Relaxed surfaces of Y3ScO6 (R-3)

Miller indices refer to the conventional cell with roughly a = 9.4 Å, c = 10.9 Å. A slab's termination, or an adsorbate's site, needn't be the most stable one. Unless it was free, the lattice is the bulk crystal's, which may come from another functional.

A (21-34) slab (48 O, 8 Sc and 24 Y atoms), relaxed in RPBE with the first 40 atoms held:
80
Lattice="6.6492 0 0 0.4429 21.231 0 0 0 22.5444" pbc="T T F"
Y 4.643 3.218 9.742
O 4.404 10.453 9.729
O 5.867 12.921 9.829
Y 6.758 6.75 9.87
O 1.282 20.825 9.98
O 2.474 2.417 10.124
Y 3.596 12.602 10.094
Sc 2.882 0.287 10.233
O 6.543 4.476 10.208
O 2.456 6.868 10.209
Sc 6.428 10.902 10.233
O 3.75 14.936 10.257
O 6.313 17.329 10.258
O 3.733 19.388 10.341
Y 2.61 9.202 10.371
O 4.924 0.98 10.485
O 0.339 8.883 10.637
Y 6.098 15.054 10.595
O 1.803 11.352 10.737
Y 1.563 18.586 10.724
O 4.182 4.141 11.808
Y 4.865 18.137 11.821
Y 6.536 0.438 11.949
O 5.646 6.609 11.908
O 1.061 14.513 12.059
Y 3.374 6.29 12.173
O 2.695 17.336 12.203
O 2.235 0.556 12.288
Sc 6.206 4.59 12.312
O 3.529 8.624 12.335
O 6.091 11.017 12.337
Sc 3.103 15.206 12.312
O 6.764 19.395 12.287
O 3.511 13.076 12.42
Y 2.389 2.89 12.45
O 5.145 15.899 12.564
O 0.117 2.571 12.716
Y 5.877 8.742 12.674
O 1.581 5.04 12.816
Y 1.341 12.274 12.802
O 4.551 16.826 7.709
O 6.034 19.232 7.838
Y 4.86 9.305 7.896
O 1.175 5.85 8.039
O 6.556 10.928 8.014
Y 0.528 12.963 8.006
O 2.847 8.696 8.108
Y 3.85 19.039 8.121
O 6.262 2.292 8.223
O 2.632 13.32 8.178
Sc 6.497 17.3 8.217
Sc 3.055 6.508 8.339
O 3.984 21.196 8.271
O 3.502 4.485 8.445
O 0.494 15.229 8.403
Y 2.865 15.602 8.416
Y 5.805 0.221 8.547
O 5.159 7.337 8.505
Y 1.306 3.739 8.633
O 1.963 17.714 8.608
Y 4.678 11.753 13.911
O 4.465 19.009 13.937
O 0.826 8.155 14.04
Y 6.829 15.271 13.998
O 5.491 0.264 14.141
O 2.483 11.007 14.099
Y 3.562 21.121 14.129
Sc 2.93 8.984 14.205
O 6.372 13.2 14.322
O 2.444 15.528 14.273
Sc 6.58 19.423 14.327
O 3.353 2.172 14.366
O 3.138 6.797 14.437
Y 2.578 17.684 14.424
Y 5.457 2.53 14.539
O 6.078 4.565 14.53
O 4.81 9.643 14.506
Y 1.125 6.188 14.648
O 0.393 17.492 14.706
O 1.877 19.897 14.835

A (21-34) slab (48 O, 8 Sc and 24 Y atoms), relaxed in RPBE with the first 40 atoms held:
80
Lattice="6.6492 0 0 0.4429 21.231 0 0 0 22.5444" pbc="T T F"
O 4.551 16.826 6.459
Y 4.86 9.305 6.646
O 6.034 19.232 6.588
O 1.175 5.85 6.789
O 6.556 10.928 6.764
Y 0.528 12.963 6.756
O 2.847 8.696 6.858
O 2.632 13.32 6.928
Y 3.85 19.039 6.871
O 6.262 2.292 6.973
Sc 6.497 17.3 6.967
O 3.984 21.196 7.021
Sc 3.055 6.508 7.089
O 3.502 4.485 7.195
O 0.494 15.229 7.153
Y 2.865 15.602 7.166
Y 5.805 0.221 7.297
O 5.159 7.337 7.255
Y 1.306 3.739 7.383
O 1.963 17.714 7.358
Y 4.643 3.218 8.492
O 4.404 10.453 8.479
Y 6.758 6.75 8.62
O 5.867 12.921 8.579
O 1.282 20.825 8.73
Y 3.596 12.602 8.844
O 2.474 2.417 8.874
Sc 2.882 0.287 8.983
O 6.543 4.476 8.958
O 2.456 6.868 8.959
Sc 6.428 10.902 8.983
O 3.75 14.936 9.007
O 6.313 17.329 9.008
Y 2.61 9.202 9.121
O 3.733 19.388 9.091
O 4.924 0.98 9.235
Y 6.098 15.054 9.345
O 0.339 8.883 9.387
O 1.803 11.352 9.487
Y 1.563 18.586 9.474
Y 4.866 18.109 10.615
Y 6.542 0.406 10.656
O 4.299 3.979 10.79
O 5.726 6.566 10.776
O 1.069 14.584 10.775
O 2.226 0.465 11.028
Sc 6.288 4.609 11.029
Y 3.472 6.278 10.958
O 3.592 8.573 11.002
O 2.706 17.408 10.968
O 6.75 19.396 11.047
O 6.05 11.059 11.06
O 3.497 13.093 11.145
Sc 3.133 15.137 11.147
Y 2.37 2.844 11.178
O 5.164 15.914 11.285
O 0.106 2.499 11.396
O 1.653 5.021 11.487
Y 5.929 8.784 11.551
Y 1.294 12.263 11.623
Y 4.652 11.781 12.643
Y 6.837 15.313 12.726
O 4.463 18.996 12.742
O 2.472 10.972 12.823
O 5.448 0.279 12.884
O 0.883 8.153 12.87
Sc 2.943 8.948 12.896
Y 3.534 21.116 12.905
O 2.452 15.513 13.048
O 3.244 2.143 13.123
Y 5.361 2.568 13.12
O 3.203 6.791 13.137
O 6.356 13.205 13.053
Sc 6.557 19.447 13.085
Y 2.566 17.714 13.177
O 6.205 4.541 13.297
O 4.809 9.665 13.255
Y 1.18 6.124 13.369
O 0.376 17.484 13.427
O 1.853 19.877 13.618

A (21-34) slab with H added as an adsorbate (1 H, 48 O, 8 Sc and 24 Y atoms), relaxed in RPBE with the first 40 atoms held:
81
Lattice="6.6492 0 0 0.4429 21.231 0 0 0 22.5444" pbc="T T F"
O 4.551 16.826 6.459
Y 4.86 9.305 6.646
O 6.034 19.232 6.588
O 1.175 5.85 6.789
O 6.556 10.928 6.764
Y 0.528 12.963 6.756
O 2.847 8.696 6.858
O 2.632 13.32 6.928
Y 3.85 19.039 6.871
O 6.262 2.292 6.973
Sc 6.497 17.3 6.967
O 3.984 21.196 7.021
Sc 3.055 6.508 7.089
O 3.502 4.485 7.195
O 0.494 15.229 7.153
Y 2.865 15.602 7.166
Y 5.805 0.221 7.297
O 5.159 7.337 7.255
Y 1.306 3.739 7.383
O 1.963 17.714 7.358
Y 4.643 3.218 8.492
O 4.404 10.453 8.479
Y 6.758 6.75 8.62
O 5.867 12.921 8.579
O 1.282 20.825 8.73
Y 3.596 12.602 8.844
O 2.474 2.417 8.874
Sc 2.882 0.287 8.983
O 6.543 4.476 8.958
O 2.456 6.868 8.959
Sc 6.428 10.902 8.983
O 3.75 14.936 9.007
O 6.313 17.329 9.008
Y 2.61 9.202 9.121
O 3.733 19.388 9.091
O 4.924 0.98 9.235
Y 6.098 15.054 9.345
O 0.339 8.883 9.387
O 1.803 11.352 9.487
Y 1.563 18.586 9.474
O 4.23 4.093 10.645
Y 4.874 18.122 10.599
Y 6.536 0.418 10.67
O 5.712 6.589 10.77
O 1.074 14.544 10.789
Y 3.437 6.247 10.939
O 2.226 0.487 11.042
Sc 6.235 4.548 11.05
O 2.714 17.381 10.964
O 6.754 19.392 11.039
O 3.589 8.625 11.056
O 6.044 11.017 11.106
Sc 3.133 15.181 11.131
Y 2.407 2.84 11.181
O 3.514 13.087 11.162
O 5.174 15.903 11.294
Y 5.909 8.726 11.428
O 0.103 2.507 11.471
O 1.624 5.027 11.518
Y 1.323 12.267 11.619
Y 4.669 11.875 12.595
Y 6.855 15.33 12.73
O 4.476 18.986 12.729
O 2.542 10.952 12.828
O 5.475 0.242 12.869
O 0.779 8.206 12.927
Sc 2.783 8.888 12.899
Y 3.568 21.12 12.909
O 2.463 15.497 13.04
O 3.373 2.163 13.082
O 3.111 6.853 13.138
O 6.366 13.182 13.059
Sc 6.577 19.438 13.083
O 6.093 4.593 13.213
Y 2.594 17.719 13.187
Y 5.472 2.486 13.335
Y 1.095 6.075 13.377
O 0.398 17.463 13.425
O 4.834 9.618 13.468
O 1.879 19.852 13.575
H 5.488 9.266 14.091

A (21-34) slab with H added as an adsorbate (1 H, 48 O, 8 Sc and 24 Y atoms), relaxed in RPBE with the first 40 atoms held:
81
Lattice="6.6492 0 0 0.4429 21.231 0 0 0 22.5444" pbc="T T F"
O 4.551 16.826 6.459
Y 4.86 9.305 6.646
O 6.034 19.232 6.588
O 1.175 5.85 6.789
O 6.556 10.928 6.764
Y 0.528 12.963 6.756
O 2.847 8.696 6.858
O 2.632 13.32 6.928
Y 3.85 19.039 6.871
O 6.262 2.292 6.973
Sc 6.497 17.3 6.967
O 3.984 21.196 7.021
Sc 3.055 6.508 7.089
O 3.502 4.485 7.195
O 0.494 15.229 7.153
Y 2.865 15.602 7.166
Y 5.805 0.221 7.297
O 5.159 7.337 7.255
Y 1.306 3.739 7.383
O 1.963 17.714 7.358
Y 4.643 3.218 8.492
O 4.404 10.453 8.479
Y 6.758 6.75 8.62
O 5.867 12.921 8.579
O 1.282 20.825 8.73
Y 3.596 12.602 8.844
O 2.474 2.417 8.874
Sc 2.882 0.287 8.983
O 6.543 4.476 8.958
O 2.456 6.868 8.959
Sc 6.428 10.902 8.983
O 3.75 14.936 9.007
O 6.313 17.329 9.008
Y 2.61 9.202 9.121
O 3.733 19.388 9.091
O 4.924 0.98 9.235
Y 6.098 15.054 9.345
O 0.339 8.883 9.387
O 1.803 11.352 9.487
Y 1.563 18.586 9.474
O 4.243 4.088 10.64
Y 4.875 18.133 10.593
Y 6.539 0.424 10.67
O 5.725 6.592 10.811
O 1.072 14.545 10.789
Y 3.454 6.249 10.91
O 2.231 0.486 11.042
Sc 6.242 4.563 11.049
O 3.553 8.592 11.031
O 2.722 17.369 10.963
O 6.758 19.387 11.038
O 6.082 11.09 11.085
Sc 3.16 15.183 11.144
Y 2.413 2.847 11.181
O 3.486 13.037 11.192
O 5.179 15.889 11.304
O 0.112 2.507 11.471
O 1.64 5.029 11.509
Y 5.922 8.783 11.54
Y 1.276 12.377 11.521
Y 4.732 11.847 12.658
O 4.482 18.984 12.723
Y 6.862 15.356 12.753
O 5.481 0.237 12.858
O 0.877 8.196 12.902
Sc 2.947 8.788 12.933
Y 3.577 21.131 12.908
O 2.466 15.5 13.039
O 3.384 2.166 13.078
O 2.329 11.119 13.149
O 6.414 13.188 13.083
Sc 6.58 19.446 13.082
O 6.128 4.583 13.236
O 3.178 6.811 13.158
O 4.741 9.732 13.23
Y 2.605 17.734 13.19
Y 5.487 2.49 13.332
Y 1.108 6.09 13.355
O 0.405 17.465 13.44
O 1.885 19.851 13.563
H 1.831 11.262 13.969

A (21-31) slab (72 O, 12 Sc and 36 Y atoms), relaxed in RPBE:
120
Lattice="13.2984 0 0 -0.6643 14.6536 0 0 0 24.336" pbc="T T F"
Sc 12.394 14.284 7.509
O 6.447 12.151 7.81
O -0.357 12.538 8.038
O 3.542 14.07 8.074
O 10.63 14.194 8.194
O 3.139 10.528 8.299
O 9.881 10.472 8.412
O 0.707 1.007 8.558
O 5.206 4.609 8.6
O 11.869 4.579 8.599
O 9.079 6.341 8.602
O 2.416 6.374 8.613
Y 4.557 12.289 8.719
O 5.611 8.002 8.754
O 12.275 7.99 8.764
Y 0.15 6.108 8.893
Y 6.786 6.107 8.891
Y 10.064 8.338 9.033
Y 3.399 8.4 8.983
Y 7.789 11.139 9.006
Y 1.197 11.198 9.112
Y 2.859 0.33 9.292
Sc 3.276 4.534 9.289
Sc 9.906 4.526 9.293
Y 11.026 12.095 9.33
Y 9.481 0.352 9.402
Y 6.108 2.679 9.531
Y 12.783 2.725 9.496
O 7.384 0.873 9.565
O 3.774 2.403 9.646
O 10.436 2.39 9.622
O 1.131 4.186 9.874
O 7.782 4.194 9.863
O 8.9 12.754 10.081
O 8.181 9.064 10.211
O 1.56 9.159 10.196
O 1.972 12.792 10.222
O 5.871 10.798 10.264
O 12.515 10.781 10.37
Sc 6.165 8.738 10.595
Sc 12.854 8.739 10.614
O -0.092 6.63 11.039
O 6.551 6.636 11.046
O 4.14 8.269 11.15
O 10.795 8.292 11.189
O 3.534 4.762 11.282
O 10.201 4.761 11.279
O 4.688 13.35 11.305
O 11.385 13.227 11.501
O 2.592 0.492 11.634
O 9.411 0.46 11.638
O 12.625 2.103 11.613
Y 6.964 0.172 11.726
O 5.876 2.236 11.668
Y 3.594 2.461 11.991
Y 10.317 2.476 12.002
Y 7.965 5.134 11.984
Y 1.324 5.151 11.999
Y 0.389 0.014 12.082
Sc 2.66 13.095 12.168
Sc 9.309 13.095 12.168
Y 4.66 6.385 12.337
Y 2.391 9.075 12.345
Y 8.966 9.06 12.334
Y 5.596 11.522 12.254
Y 11.319 6.402 12.352
Y 12.32 11.364 12.61
O 0.109 9.3 12.668
O 6.659 9.433 12.723
O 3.393 11.044 12.702
O 9.872 11.076 12.698
O 7.234 12.963 12.835
O 0.633 12.84 13.031
O 8.488 3.244 13.147
O 2.45 6.774 13.054
O 9.083 6.775 13.057
O 1.845 3.267 13.186
O 6.077 4.906 13.297
O 12.732 4.9 13.29
Sc 6.429 2.797 13.722
Sc 13.118 2.798 13.741
O 6.768 0.755 13.966
O 0.114 0.738 14.071
O 4.425 2.377 14.14
O 11.102 2.472 14.125
O 3.349 13.397 14.114
O 9.719 13.435 14.255
O 11.502 7.342 14.473
O 4.854 7.35 14.462
O 2.211 9.133 14.69
O 8.848 9.146 14.714
Y 6.5 8.811 14.84
Y -0.123 8.857 14.805
O 11.9 10.663 14.771
Y 9.802 11.184 14.934
Sc 2.709 7.002 15.047
Sc 9.378 7.01 15.043
Y 3.126 11.206 15.044
Y 7.593 14.095 15.006
Y 4.788 0.338 15.224
Y 11.494 0.397 15.33
Y 9.219 3.198 15.303
Y 2.586 3.136 15.353
Y 5.835 5.428 15.443
Y 12.497 5.429 15.445
O 0.374 3.534 15.582
O 7.008 3.546 15.572
Y 0.763 13.901 15.617
O 3.569 5.162 15.723
O 10.204 5.195 15.734
O 0.779 6.927 15.736
O 7.414 6.957 15.737
O 5.278 10.529 15.778
O 9.402 1.064 15.924
O 2.846 1.008 16.037
O 7.989 11.995 16.142
O 1.778 12.12 16.262
O 5.677 13.652 16.298
O 12.172 14.038 16.526
Sc 6.225 11.905 16.827

A (21-31) slab with H added as an adsorbate (1 H, 72 O, 12 Sc and 36 Y atoms, net moment 0.5 μB), relaxed in RPBE with the first 77 atoms held:
121
Lattice="13.2984 0 0 -0.6643 14.6536 0 0 0 24.336" pbc="T T F"
Sc 12.394 14.284 6.259
O 6.447 12.151 6.56
O -0.357 12.538 6.788
O 3.542 14.07 6.824
O 10.63 14.194 6.944
O 3.139 10.528 7.049
O 9.881 10.472 7.162
O 0.707 1.007 7.308
O 5.206 4.609 7.35
O 11.869 4.579 7.349
O 9.079 6.341 7.352
O 2.416 6.374 7.363
O 5.611 8.002 7.504
O 12.275 7.99 7.514
Y 4.557 12.289 7.469
Y 0.15 6.108 7.643
Y 6.786 6.107 7.641
Y 3.399 8.4 7.733
Y 10.064 8.338 7.783
Y 7.789 11.139 7.756
Y 1.197 11.198 7.862
Y 2.859 0.33 8.042
Sc 3.276 4.534 8.039
Sc 9.906 4.526 8.043
Y 11.026 12.095 8.08
Y 9.481 0.352 8.152
Y 12.783 2.725 8.246
O 7.384 0.873 8.315
Y 6.108 2.679 8.281
O 3.774 2.403 8.396
O 10.436 2.39 8.372
O 1.131 4.186 8.624
O 7.782 4.194 8.613
O 8.9 12.754 8.831
O 1.56 9.159 8.946
O 8.181 9.064 8.961
O 5.871 10.798 9.014
O 1.972 12.792 8.972
O 12.515 10.781 9.12
Sc 6.165 8.738 9.345
Sc 12.854 8.739 9.364
O -0.092 6.63 9.789
O 6.551 6.636 9.796
O 4.14 8.269 9.9
O 10.795 8.292 9.939
O 3.534 4.762 10.032
O 10.201 4.761 10.029
O 4.688 13.35 10.055
O 11.385 13.227 10.251
O 2.592 0.492 10.384
O 9.411 0.46 10.388
O 12.625 2.103 10.363
O 5.876 2.236 10.418
Y 6.964 0.172 10.476
Y 3.594 2.461 10.741
Y 7.965 5.134 10.734
Y 1.324 5.151 10.749
Y 0.389 0.014 10.832
Y 10.317 2.476 10.752
Sc 2.66 13.095 10.918
Sc 9.309 13.095 10.918
Y 5.596 11.522 11.004
Y 4.66 6.385 11.087
Y 11.319 6.402 11.102
Y 2.391 9.075 11.095
Y 8.966 9.06 11.084
O 0.109 9.3 11.418
O 9.872 11.076 11.448
Y 12.32 11.364 11.36
O 6.659 9.433 11.473
O 3.393 11.044 11.452
O 7.234 12.963 11.585
O 2.45 6.774 11.804
O 9.083 6.775 11.807
O 0.633 12.84 11.781
O 8.488 3.244 11.897
O 1.845 3.267 11.936
O 6.078 4.901 12.049
O 12.722 4.876 12.044
Sc 6.427 2.802 12.457
Sc 13.132 2.804 12.486
O 6.765 0.753 12.707
O 0.11 0.7 12.85
O 4.43 2.39 12.894
O 11.109 2.414 12.881
O 3.174 13.459 12.939
O 9.763 13.466 13.004
O 4.849 7.335 13.218
O 11.512 7.335 13.225
O 2.213 9.124 13.436
O 8.852 9.126 13.456
O 11.897 10.675 13.532
Y 6.493 8.808 13.594
Y -0.126 8.86 13.559
Y 9.772 11.151 13.681
Sc 2.714 6.993 13.799
Sc 9.369 7.005 13.792
Y 3.132 11.149 13.804
Y 7.578 14.057 13.76
Y 4.847 0.355 13.995
Y 11.444 0.44 14.028
Y 2.595 3.133 14.103
Y 9.202 3.204 14.056
Y 0.986 13.856 14.108
Y 5.833 5.422 14.198
Y 12.499 5.43 14.198
O 0.371 3.515 14.33
O 7.009 3.53 14.322
O 5.268 10.535 14.426
O 3.559 5.147 14.468
O 10.21 5.172 14.467
O 0.779 6.924 14.482
O 7.421 6.928 14.465
O 9.439 1.054 14.671
O 2.869 0.982 14.76
O 8.019 12.017 14.832
O 1.672 12.053 14.94
O 5.685 13.66 15.016
O 12.27 14.048 15.337
Sc 6.236 11.867 15.567
H 12.221 13.536 16.156

A (11-23) slab (72 O, 12 Sc and 36 Y atoms), relaxed in RPBE with the first 46 atoms held:
120
Lattice="13.2984 0 0 0.2214 15.0632 0 0 0 24.0903" pbc="T T F"
O 1.061 6.962 10.426
O 7.71 6.962 10.426
Sc 3.103 7.683 10.58
Sc 9.752 7.683 10.58
O 5.145 8.404 10.734
O 11.795 8.404 10.734
O 3.511 5.589 10.982
O 10.16 5.589 10.982
O 6.091 3.538 11.183
O 12.74 3.538 11.183
O 5.867 14.176 11.366
O 12.517 14.176 11.366
O 3.529 1.168 11.512
O 10.178 1.168 11.512
Y 1.341 4.848 11.471
Y 7.991 4.848 11.471
O 4.404 11.718 11.608
O 11.053 11.718 11.608
Y 3.596 13.897 11.673
Y 10.245 13.897 11.673
Y 5.877 1.332 11.831
Y 12.526 1.332 11.831
Sc 6.428 12.232 12.045
Sc 13.077 12.232 12.045
Y 6.758 8.07 12.259
Y 13.407 8.07 12.259
Y 2.61 10.568 12.417
Y 9.26 10.568 12.417
O 1.803 12.747 12.482
O 8.452 12.747 12.482
Y 4.643 4.554 12.619
Y 11.293 4.554 12.619
O 2.456 8.234 12.578
O 9.105 8.234 12.578
O 0.339 10.289 12.724
O 6.988 10.289 12.724
O 6.543 5.864 12.907
O 13.192 5.864 12.907
O 2.474 3.813 13.109
O 9.123 3.813 13.109
O 0.839 0.997 13.356
O 7.489 0.997 13.356
Sc 2.882 1.718 13.51
Sc 9.531 1.718 13.51
O 4.924 2.44 13.665
O 11.573 2.44 13.665
O 1.423 12.988 7.635
Sc 3.488 13.316 7.91
O 5.29 14.085 7.93
O 10.145 11.213 8.098
O 3.667 11.403 8.167
O 6.456 9.351 8.307
O 13.129 9.394 8.297
O 5.794 5.119 8.511
O 12.461 5.101 8.535
Y 1.489 10.782 8.572
O 4.319 2.77 8.741
O 3.751 7.125 8.682
O 10.399 7.108 8.687
Y 8.228 10.618 8.688
O 10.985 2.704 8.769
Y 3.602 4.949 8.815
Y 10.261 4.917 8.833
Y 6.01 7.32 8.932
Y 12.656 7.351 8.936
Sc 12.919 3.223 9.163
Sc 6.28 3.251 9.171
Y 0.532 14.012 9.31
Y 6.905 14.134 9.348
O 1.746 3.716 9.5
O 8.375 3.734 9.472
Y 11.479 10.53 9.542
O 0.347 1.214 9.61
Y 9.26 1.528 9.605
Y 2.686 1.632 9.593
O 2.729 14.331 9.623
O 6.904 1.294 9.73
Y 4.906 10.463 9.652
O 9.177 14.407 9.685
O 6.83 11.862 9.922
O 13.434 11.861 9.947
O 2.675 9.77 10.226
O 9.3 9.723 10.315
O 3.556 14.742 13.776
O 10.18 14.695 13.865
O 12.72 12.603 14.143
O 6.025 12.603 14.168
O 5.73 8.107 14.36
O 3.679 10.058 14.405
Y 7.949 14.001 14.438
Y 9.948 7.77 14.497
Y 3.374 7.874 14.486
O 12.287 8.187 14.48
O 10.126 10.134 14.468
Y 1.376 13.935 14.549
O 4.259 5.668 14.618
O 10.888 5.686 14.59
Y 5.951 10.33 14.742
Y 12.324 10.452 14.78
Sc 6.354 6.151 14.919
Sc 13.013 6.178 14.927
Y 6.624 2.082 15.158
Y 13.276 2.051 15.154
Y 2.373 4.485 15.257
Y 9.032 4.452 15.275
O 8.315 6.632 15.349
O 1.649 6.698 15.321
O 2.235 2.293 15.404
O 8.883 2.276 15.408
Y 4.627 13.846 15.402
Y 11.367 13.682 15.518
O 0.173 4.3 15.555
O 6.84 4.282 15.579
O 12.803 0.007 15.793
O 6.178 0.05 15.783
O 9.189 13.062 15.923
O 2.71 13.251 15.992
O 7.565 10.38 16.16
Sc 9.368 11.149 16.181
O 11.432 11.476 16.455

A (11-23) slab (72 O, 12 Sc and 36 Y atoms), relaxed in RPBE with the first 75 atoms held:
120
Lattice="13.2984 0 0 0.2214 15.0632 0 0 0 24.0903" pbc="T T F"
O 1.423 12.988 6.385
Sc 3.488 13.316 6.66
O 5.29 14.085 6.68
O 10.145 11.213 6.848
O 3.667 11.403 6.917
O 13.129 9.394 7.047
O 6.456 9.351 7.057
O 5.794 5.119 7.261
O 12.461 5.101 7.285
Y 1.489 10.782 7.322
O 3.751 7.125 7.432
O 10.399 7.108 7.437
Y 8.228 10.618 7.438
O 10.985 2.704 7.519
O 4.319 2.77 7.491
Y 3.602 4.949 7.565
Y 10.261 4.917 7.583
Y 6.01 7.32 7.682
Y 12.656 7.351 7.686
Sc 12.919 3.223 7.913
Sc 6.28 3.251 7.921
Y 0.532 14.012 8.06
Y 6.905 14.134 8.098
O 8.375 3.734 8.222
Y 2.686 1.632 8.343
O 1.746 3.716 8.25
Y 11.479 10.53 8.292
O 0.347 1.214 8.36
Y 9.26 1.528 8.355
Y 4.906 10.463 8.402
O 2.729 14.331 8.373
O 9.177 14.407 8.435
O 6.904 1.294 8.48
O 6.83 11.862 8.672
O 13.434 11.861 8.697
O 2.675 9.77 8.976
O 9.3 9.723 9.065
O 1.061 6.962 9.176
O 7.71 6.962 9.176
Sc 3.103 7.683 9.33
Sc 9.752 7.683 9.33
O 5.145 8.404 9.484
O 11.795 8.404 9.484
O 3.511 5.589 9.732
O 10.16 5.589 9.732
O 6.091 3.538 9.933
O 12.74 3.538 9.933
O 5.867 14.176 10.116
O 12.517 14.176 10.116
Y 1.341 4.848 10.221
Y 7.991 4.848 10.221
O 3.529 1.168 10.262
O 10.178 1.168 10.262
O 4.404 11.718 10.358
O 11.053 11.718 10.358
Y 3.596 13.897 10.423
Y 10.245 13.897 10.423
Y 5.877 1.332 10.581
Y 12.526 1.332 10.581
Sc 6.428 12.232 10.795
Sc 13.077 12.232 10.795
Y 6.758 8.07 11.009
Y 13.407 8.07 11.009
Y 2.61 10.568 11.167
Y 9.26 10.568 11.167
O 1.803 12.747 11.232
O 8.452 12.747 11.232
O 2.456 8.234 11.328
O 9.105 8.234 11.328
Y 4.643 4.554 11.369
Y 11.293 4.554 11.369
O 0.339 10.289 11.474
O 6.988 10.289 11.474
O 6.543 5.864 11.657
O 13.192 5.864 11.657
O 2.492 3.891 11.85
O 9.142 3.874 11.854
O 7.515 1.037 12.062
O 0.864 1.076 12.068
Sc 2.901 1.745 12.309
Sc 9.594 1.674 12.33
O 4.954 2.477 12.376
O 11.609 2.46 12.382
O 3.554 14.763 12.539
O 10.197 14.697 12.632
O 6.026 12.612 12.92
O 12.726 12.609 12.897
O 5.736 8.116 13.111
Y 9.951 7.777 13.246
Y 3.379 7.884 13.235
O 12.29 8.198 13.228
O 3.682 10.067 13.157
O 10.127 10.138 13.222
Y 7.945 14.01 13.178
Y 1.381 13.95 13.286
O 4.269 5.686 13.394
O 10.902 5.7 13.359
Y 5.953 10.332 13.491
Y 12.328 10.456 13.528
Sc 6.357 6.156 13.667
Sc 13.008 6.188 13.673
Y 6.647 2.104 13.874
Y 13.294 2.082 13.888
Y 2.382 4.532 14.011
Y 9.045 4.475 14.015
O 8.32 6.643 14.103
O 1.65 6.718 14.075
O 2.257 2.326 14.162
O 8.912 2.281 14.167
Y 4.628 13.851 14.154
O 0.18 4.314 14.31
O 6.854 4.286 14.324
Y 11.383 13.676 14.287
O 12.813 0.03 14.514
O 6.179 0.071 14.499
O 9.189 13.07 14.659
O 2.703 13.262 14.734
O 7.562 10.396 14.915
Sc 9.366 11.156 14.925
O 11.436 11.49 15.205

A (11-23) slab with H added as an adsorbate (1 H, 72 O, 12 Sc and 36 Y atoms, net moment 1 μB), relaxed in RPBE with the first 75 atoms held:
121
Lattice="13.2984 0 0 0.2214 15.0632 0 0 0 24.0903" pbc="T T F"
O 1.423 12.988 6.385
Sc 3.488 13.316 6.66
O 5.29 14.085 6.68
O 10.145 11.213 6.848
O 3.667 11.403 6.917
O 13.129 9.394 7.047
O 6.456 9.351 7.057
O 5.794 5.119 7.261
O 12.461 5.101 7.285
Y 1.489 10.782 7.322
O 3.751 7.125 7.432
O 10.399 7.108 7.437
Y 8.228 10.618 7.438
O 10.985 2.704 7.519
O 4.319 2.77 7.491
Y 3.602 4.949 7.565
Y 10.261 4.917 7.583
Y 6.01 7.32 7.682
Y 12.656 7.351 7.686
Sc 12.919 3.223 7.913
Sc 6.28 3.251 7.921
Y 0.532 14.012 8.06
Y 6.905 14.134 8.098
O 8.375 3.734 8.222
Y 2.686 1.632 8.343
O 1.746 3.716 8.25
Y 11.479 10.53 8.292
O 0.347 1.214 8.36
Y 9.26 1.528 8.355
Y 4.906 10.463 8.402
O 2.729 14.331 8.373
O 9.177 14.407 8.435
O 6.904 1.294 8.48
O 6.83 11.862 8.672
O 13.434 11.861 8.697
O 2.675 9.77 8.976
O 9.3 9.723 9.065
O 1.061 6.962 9.176
O 7.71 6.962 9.176
Sc 3.103 7.683 9.33
Sc 9.752 7.683 9.33
O 5.145 8.404 9.484
O 11.795 8.404 9.484
O 3.511 5.589 9.732
O 10.16 5.589 9.732
O 6.091 3.538 9.933
O 12.74 3.538 9.933
O 5.867 14.176 10.116
O 12.517 14.176 10.116
Y 1.341 4.848 10.221
Y 7.991 4.848 10.221
O 3.529 1.168 10.262
O 10.178 1.168 10.262
O 4.404 11.718 10.358
O 11.053 11.718 10.358
Y 3.596 13.897 10.423
Y 10.245 13.897 10.423
Y 5.877 1.332 10.581
Y 12.526 1.332 10.581
Sc 6.428 12.232 10.795
Sc 13.077 12.232 10.795
Y 6.758 8.07 11.009
Y 13.407 8.07 11.009
Y 2.61 10.568 11.167
Y 9.26 10.568 11.167
O 1.803 12.747 11.232
O 8.452 12.747 11.232
O 2.456 8.234 11.328
O 9.105 8.234 11.328
Y 4.643 4.554 11.369
Y 11.293 4.554 11.369
O 0.339 10.289 11.474
O 6.988 10.289 11.474
O 6.543 5.864 11.657
O 13.192 5.864 11.657
O 2.491 3.85 11.841
O 9.148 3.848 11.851
O 0.858 1.008 12.083
O 7.514 1.027 12.067
Sc 9.589 1.685 12.325
Sc 2.917 1.764 12.321
O 4.947 2.449 12.387
O 11.625 2.437 12.387
O 3.518 14.711 12.604
O 10.195 14.686 12.631
O 6.012 12.641 12.916
O 12.772 12.655 12.879
O 5.709 8.119 13.117
O 12.308 8.191 13.109
Y 3.363 7.889 13.242
O 3.651 10.104 13.182
O 10.15 10.183 13.199
Y 1.288 14.028 13.177
Y 8.014 13.979 13.179
Y 9.98 7.777 13.304
O 4.245 5.683 13.364
O 10.901 5.686 13.351
Y 5.95 10.319 13.48
Y 12.331 10.426 13.523
Sc 6.354 6.148 13.663
Sc 12.984 6.213 13.697
Y 6.673 2.112 13.877
Y 13.284 2.103 13.903
Y 2.366 4.549 14.007
Y 9.054 4.496 14.03
O 8.292 6.605 14.031
O 1.648 6.714 14.08
Y 4.729 13.878 14.14
O 2.247 2.315 14.159
O 8.91 2.274 14.166
O 0.18 4.306 14.287
O 6.836 4.269 14.319
Y 11.377 13.651 14.311
O 12.869 0.006 14.52
O 6.17 0.052 14.506
O 9.21 13.042 14.685
O 7.534 10.484 14.881
Sc 9.4 11.081 14.946
O 2.668 13.315 14.921
O 11.504 11.573 15.161
H 2.264 13.107 15.775
